Relaxed crystal structures

Li2OsF6 (P42/mnm), relaxed in r2SCAN:
{"group": "P4_2/mnm", "cell": {"a": 4.597, "c": 9.272}, "sites": [["Os", "2a", 0, 0, 0], ["Li", "4e", 0, 0, 0.3316], ["F", "4f", 0.2942, 0.2942, 0], ["F", "8j", 0.3054, 0.3054, 0.3369]]}

LiOs2O6 (P42/mnm), relaxed in r2SCAN:
{"group": "P4_2/mnm", "cell": {"a": 4.627, "c": 8.932}, "sites": [["Li", "2a", 0, 0, 0], ["Os", "4e", 0, 0, 0.3281], ["O", "4f", 0.3198, 0.3198, 0], ["O", "8j", 0.2885, 0.2885, 0.319]]}

Li2OsO4 (I41md), relaxed in r2SCAN:
{"group": "I4_1md", "cell": {"a": 6.252, "c": 6.65}, "sites": [["Li", "8b", 0, 0.2223, 0], ["Os", "4a", 0, 0, 0.435], ["O", "8b", 0, 0.1876, 0.693], ["O", "8b", 0, 0.2407, 0.2926]]}

Li2OsO4 (P-421m), relaxed in r2SCAN:
{"group": "P-42_1m", "cell": {"a": 4.691, "c": 5.871}, "sites": [["Os", "2c", 0, 0.5, 0.1264], ["Li", "2c", 0, 0.5, 0.6394], ["Li", "2b", 0, 0, 0.5], ["O", "4e", 0.1951, 0.6951, 0.3559], ["O", "4e", 0.2148, 0.7148, 0.8967]]}

Li3OsO4 (Fdd2), relaxed in r2SCAN:
{"group": "Fdd2", "cell": {"a": 9.743, "b": 9.78, "c": 5.754}, "sites": [["Os", "8a", 0, 0, 0], ["Li", "8a", 0, 0, 0.4785], ["Li", "16b", 0.2689, 0.003, 0.9833], ["O", "16b", 0.1298, 0.1599, 0.9956], ["O", "16b", 0.1344, 0.1694, 0.4736]]}

Li3OsO4 (P21/c), relaxed in r2SCAN:
{"group": "P2_1/c", "cell": {"a": 5.809, "b": 4.87, "c": 5.557, "beta": 118.3}, "sites": [["Os", "2a", 0, 0, 0], ["Li", "2d", 0.5, 0, 0.5], ["Li", "4e", 0.6923, 0.9971, 0.231], ["O", "4e", 0.8759, 0.3108, 0.1431], ["O", "4e", 0.3451, 0.1538, 0.1236]]}
